Relaxed surfaces of LaPd4Ag (Cmmm)

Miller indices refer to the conventional cell with roughly a = 5.3 Å, b = 9.6 Å, c = 4.5 Å. A slab's termination, or an adsorbate's site, needn't be the most stable one. Unless it was free, the lattice is the bulk crystal's, which may come from another functional.

A (010) slab (6 Ag, 6 La and 24 Pd atoms), relaxed in r2SCAN:
36
Lattice="7.0364 0 0 1.2184 6.9301 0 0 0 29.6033" pbc="T T F"
Ag 3.479 0.035 7.799
La 8.212 6.856 8.551
Pd 6.054 5.05 9.305
Pd 2.109 1.791 9.485
Pd 6.64 2.546 10.144
Pd 3.64 6.072 10.118
Pd 4.584 0.753 10.16
Pd 1.513 4.359 10.21
Pd 4.084 3.427 10.606
Pd 0.045 0.037 11.248
La 6.15 5.129 12.323
La 2.099 1.803 12.49
Ag 5.444 1.845 12.472
Ag 2.814 5.09 12.489
Pd 8.214 6.893 14.062
Pd 4.152 3.485 14.301
Pd 4.55 0.866 14.802
Pd 6.666 2.551 14.763
Pd 1.641 4.331 14.802
Pd 3.653 6.111 14.841
Pd 6.167 5.178 15.302
Pd 2.105 1.769 15.541
Ag 7.504 3.572 17.115
Ag 4.874 6.817 17.131
La 8.22 6.859 17.113
La 4.169 3.534 17.28
Pd 2.018 1.695 18.355
Pd 6.234 5.235 18.997
Pd 4.516 0.979 19.444
Pd 1.769 4.304 19.393
Pd 6.679 2.59 19.485
Pd 3.678 6.116 19.459
Pd 8.21 6.871 20.118
Pd 4.264 3.612 20.299
La 2.106 1.807 21.053
Ag 5.622 1.697 21.804

A (110) slab (3 Ag, 3 La and 12 Pd atoms), relaxed in r2SCAN with the first 6 atoms held:
18
Lattice="4.5243 0 0 0 5.3781 0 0 0 28.1088" pbc="T T F"
La 0 0.022 12.484
Pd 2.262 2.711 12.484
Pd 0 2.77 14.007
Ag 2.262 1.372 14.816
Pd 2.262 4.061 14.816
Pd 0 5.352 15.625
Pd 2.262 5.133 7.737
La 0 2.846 8.123
Pd 0 0.167 9.223
Pd 2.262 1.529 9.924
Ag 2.262 4.223 10.255
Pd 0 2.712 10.966
La 0 2.803 17.081
Pd 2.262 5.337 17.187
Pd 0 0.297 18.749
Pd 2.262 1.799 19.147
Pd 0 3.011 19.77
Ag 2.262 4.497 19.82

A (131) slab (10 Ag, 10 La and 40 Pd atoms), relaxed in r2SCAN:
60
Lattice="7.0364 0 0 1.6906 13.954 0 0 0 27.1978" pbc="T T F"
Pd 0.026 0.212 8.586
Ag 3.226 11.993 8.792
Pd 5.137 1.954 8.853
Ag 2.102 5.289 8.915
Pd 2.695 0.566 9.075
Pd 0.664 2.837 9.143
Pd 3.779 7.381 9.126
Pd 6.523 8.06 9.119
Pd 1.814 9.434 9.145
La 6.906 12.224 9.237
La 5.775 5.213 9.267
Pd 4.435 9.882 9.881
Pd 3.154 3.043 10.242
Pd 6.803 10.058 11.117
Ag 4.428 0.804 11.195
Pd 4.73 12.326 11.151
Pd 5.73 3.195 11.26
Pd 1.133 4.44 11.289
Pd 2.339 11.015 11.257
La 0.956 0.817 11.352
Pd 3.672 5.468 11.353
La 1.688 7.732 11.436
Ag 5.179 7.823 11.427
Pd 7.251 12.511 12.243
Pd 6.1 5.566 12.624
Pd 2.642 12.624 13.427
Pd 5.158 13.695 13.501
Pd 5.871 0.976 13.561
La 3.754 3.348 13.599
Ag 7.273 3.348 13.599
Pd 1.638 5.72 13.637
La 4.6 10.325 13.599
Ag 8.118 10.325 13.599
Pd 4.041 6.955 13.696
Pd 6.557 8.026 13.77
Pd 1.409 1.131 14.573
Pd 1.948 8.139 14.955
Pd 3.836 1.229 15.845
La 6.553 5.879 15.845
Ag 4.02 12.828 15.771
La 7.511 12.918 15.761
Pd 6.376 2.256 15.908
Pd 1.779 3.501 15.937
Pd 6.86 9.636 15.941
Ag 3.081 5.892 16.003
Pd 4.469 8.325 16.047
Pd 2.396 10.592 16.081
Pd 4.355 3.654 16.956
Pd 4.764 10.769 17.317
La 1.734 1.483 17.931
La 2.293 8.427 17.961
Pd 6.844 3.859 18.054
Pd 4.814 6.13 18.123
Pd 7.386 11.217 18.053
Pd 2.677 12.591 18.079
Pd 5.42 13.269 18.072
Ag 5.406 1.408 18.283
Pd 2.371 4.742 18.345
Ag 5.973 8.658 18.405
Pd 7.483 6.484 18.612

A (221) slab (10 Ag, 10 La and 40 Pd atoms), relaxed in r2SCAN:
60
Lattice="10.5261 0 0 2.7367 10.4023 0 0 0 26.004" pbc="T T F"
La 10.242 0.241 8.319
Ag 4.047 3.424 8.623
Ag 5.419 8.635 8.582
Pd 8.175 9.206 8.668
Pd 9.194 2.745 8.783
Pd 6.789 3.967 8.767
Pd 10.815 8.732 8.773
Pd 3.608 0.81 9.099
Pd 4.983 6.049 9.174
Pd 1.492 2.437 9.286
Pd 2.878 7.767 9.291
La 6.459 1.176 10.043
La 7.789 6.407 10.035
Pd 2.729 4.963 10.485
Pd 4.145 10.144 10.548
Ag 10.593 4.297 10.691
Pd 11.381 6.864 10.928
Pd 6.697 9.273 10.914
Pd 5.265 4.076 10.986
Ag 11.969 9.446 11.022
Pd 10.046 1.678 11.082
Pd 7.993 3.441 11.237
Pd 9.351 8.633 11.172
La 2.724 2.176 11.972
La 4.008 7.222 11.967
Pd 9.407 5.89 12.578
Pd 8.053 0.789 12.732
Pd 6.042 2.565 13.029
Pd 1.487 5.158 13.002
Ag 6.75 5.158 13.002
Pd 7.459 7.752 12.975
Pd 2.856 10.36 13.002
Ag 8.119 10.36 13.002
Pd 5.448 9.528 13.272
Pd 4.094 4.427 13.426
La 9.492 3.095 14.037
La 10.777 8.141 14.032
Pd 4.15 1.684 14.832
Pd 5.508 6.876 14.767
Pd 3.455 8.639 14.922
Ag 1.532 0.871 14.982
Pd 8.236 6.241 15.018
Pd 6.804 1.044 15.09
Pd 2.12 3.453 15.076
Ag 2.908 6.02 15.313
Pd 9.356 0.173 15.456
Pd 10.772 5.354 15.519
La 5.712 3.91 15.969
La 7.042 9.14 15.961
Pd 10.623 2.55 16.713
Pd 12.009 7.88 16.718
Pd 8.518 4.268 16.83
Pd 9.893 9.507 16.905
Pd 2.686 1.585 17.231
Pd 6.712 6.35 17.237
Pd 4.307 7.572 17.221
Pd 5.326 1.111 17.336
Ag 8.082 1.682 17.422
Ag 9.454 6.893 17.381
La 3.259 10.076 17.685

A (130) slab (10 Ag, 10 La and 40 Pd atoms), relaxed in r2SCAN:
60
Lattice="9.0485 0 0 0 9.3278 0 0 0 29.0852" pbc="T T F"
Ag 2.262 2.427 7.809
Pd 2.262 6.441 8.222
Pd 2.262 9.314 9.1
Pd 4.533 1.509 9.272
Pd 9.04 1.509 9.272
Pd 0.003 7.858 9.269
Pd 4.521 7.858 9.269
La 0.196 4.667 9.453
La 4.329 4.667 9.453
Pd 6.786 0.058 9.585
Pd 6.786 2.642 10.246
Ag 6.786 6.841 10.368
Pd 2.262 2.344 10.477
Ag 2.262 7.19 10.744
La 4.556 0.008 11.807
La 9.017 0.008 11.807
Pd 4.528 3.136 11.815
Pd 9.044 3.136 11.815
Pd 2.262 4.692 11.834
Pd 6.786 4.697 11.993
Pd 4.529 6.234 11.967
Pd 9.044 6.234 11.967
Ag 6.786 2.218 13.007
Ag 2.262 2.353 13.195
Pd 6.786 7.102 13.168
Pd 2.262 6.866 13.41
Pd 2.262 0.01 14.508
La 0 4.695 14.543
La 4.524 4.695 14.543
Pd 4.527 7.848 14.527
Pd 9.046 7.848 14.527
Pd 6.786 0.053 14.578
Pd 0.002 1.543 14.558
Pd 4.522 1.543 14.558
Pd 6.786 2.525 15.675
Pd 2.262 2.289 15.917
Ag 6.786 7.038 15.89
Ag 2.262 7.173 16.078
Pd 0.005 3.157 17.118
Pd 4.52 3.157 17.118
Pd 2.262 4.694 17.092
La 0.032 0.055 17.279
La 4.492 0.055 17.279
Pd 6.786 4.699 17.251
Pd 0.004 6.255 17.27
Pd 4.52 6.255 17.27
Ag 6.786 2.201 18.341
Pd 6.786 7.047 18.608
Ag 2.262 2.55 18.717
Pd 2.262 6.749 18.839
Pd 2.262 0.006 19.5
La 4.72 4.724 19.632
La 8.853 4.724 19.632
Pd 4.527 1.533 19.817
Pd 9.045 1.533 19.817
Pd 0.009 7.881 19.813
Pd 4.515 7.881 19.813
Pd 6.786 0.076 19.985
Pd 6.786 2.95 20.864
Ag 6.786 6.964 21.276

A (041) slab (10 Ag, 10 La and 40 Pd atoms), relaxed in r2SCAN:
60
Lattice="10.5261 0 0 -2.759 10.419 0 0 0 25.9874" pbc="T T F"
La 0.368 0.148 8.314
Pd 5.32 1.443 8.684
Ag 7.935 2.095 8.734
Ag 6.577 7.342 8.73
Pd 3.978 6.675 8.775
Pd 0.569 9.965 8.823
Pd 2.671 2.184 8.929
Pd 2.067 4.733 8.899
Pd 1.373 7.473 8.983
Pd 0.083 2.894 9.239
Pd -1.267 8.032 9.284
La 4.993 4.139 10.008
La 3.661 9.333 10.054
Pd -0.124 5.576 10.305
Pd 1.446 0.366 10.712
Pd 9.303 1.104 10.87
Pd 8.598 3.675 10.893
Pd 7.901 6.337 10.934
Pd 7.189 8.901 10.856
Ag 3.988 1.037 10.981
Ag 2.476 6.228 11.05
Pd 6.657 1.761 11.233
Pd 5.251 6.983 11.254
La 1.266 3.218 11.961
La -0.056 8.244 11.997
Pd 6.568 4.535 12.425
Pd 5.224 9.766 12.524
Ag 0.114 0.03 12.994
Pd 5.377 0.03 12.994
Pd 4.683 2.632 12.984
Ag -1.266 5.24 12.994
Pd 3.997 5.24 12.994
Pd 3.311 7.847 13.003
Pd 2.77 0.713 13.463
Pd 1.426 5.945 13.563
La 8.051 2.235 13.99
La 6.728 7.262 14.026
Pd 2.743 3.496 14.733
Pd 1.337 8.718 14.754
Ag 5.519 4.251 14.937
Ag 4.007 9.442 15.007
Pd 0.805 1.578 15.131
Pd 0.094 4.142 15.053
Pd -0.604 6.804 15.095
Pd -1.309 9.376 15.117
Pd 6.548 10.113 15.275
Pd 8.119 4.903 15.683
La 4.333 1.146 15.933
La 3.001 6.34 15.979
Pd 9.261 2.447 16.704
Pd 7.911 7.585 16.748
Pd 6.622 3.006 17.004
Pd 5.927 5.746 17.088
Pd 5.323 8.295 17.059
Pd 7.425 0.514 17.165
Pd 4.016 3.804 17.213
Ag 1.417 3.137 17.257
Ag 0.059 8.385 17.253
Pd 2.674 9.036 17.303
La 7.626 10.331 17.674
